Relaxed surfaces of Ba2CaSc4In3O2 (I4/mmm)

Miller indices refer to the conventional cell with roughly a = 4.6 Å, c = 28.1 Å. A slab's termination, or an adsorbate's site, needn't be the most stable one. Unless it was free, the lattice is the bulk crystal's, which may come from another functional.

A (001) slab (2 Ba, 1 Ca, 3 In, 2 O and 4 Sc atoms), relaxed in r2SCAN:
12
Lattice="4.5843 0 0 0 4.5843 0 0 0 26.7831" pbc="T T F"
Ba 0 0 7.909
In 2.292 2.292 9.085
Sc 2.292 0 11.003
Sc 0 2.292 11.003
O 0 0 11.081
Ca 0 0 13.392
In 2.292 2.292 13.392
O 0 0 15.702
Sc 2.292 0 15.78
Sc 0 2.292 15.78
In 2.292 2.292 17.698
Ba 0 0 18.874

A (001) slab with Ba2 beyond the crystal's formula (4 Ba, 1 Ca, 3 In, 2 O and 4 Sc atoms), relaxed in r2SCAN:
14
Lattice="4.5843 0 0 0 4.5843 0 0 0 32.65" pbc="T T F"
Ba 0 0 8.014
Ba 2.292 2.292 10.921
In 0 0 11.982
Sc 2.292 0 13.937
Sc 0 2.292 13.937
O 2.292 2.292 14.018
In 0 0 16.325
Ca 2.292 2.292 16.325
O 2.292 2.292 18.632
Sc 2.292 0 18.713
Sc 0 2.292 18.713
In 0 0 20.668
Ba 2.292 2.292 21.729
Ba 0 0 24.636
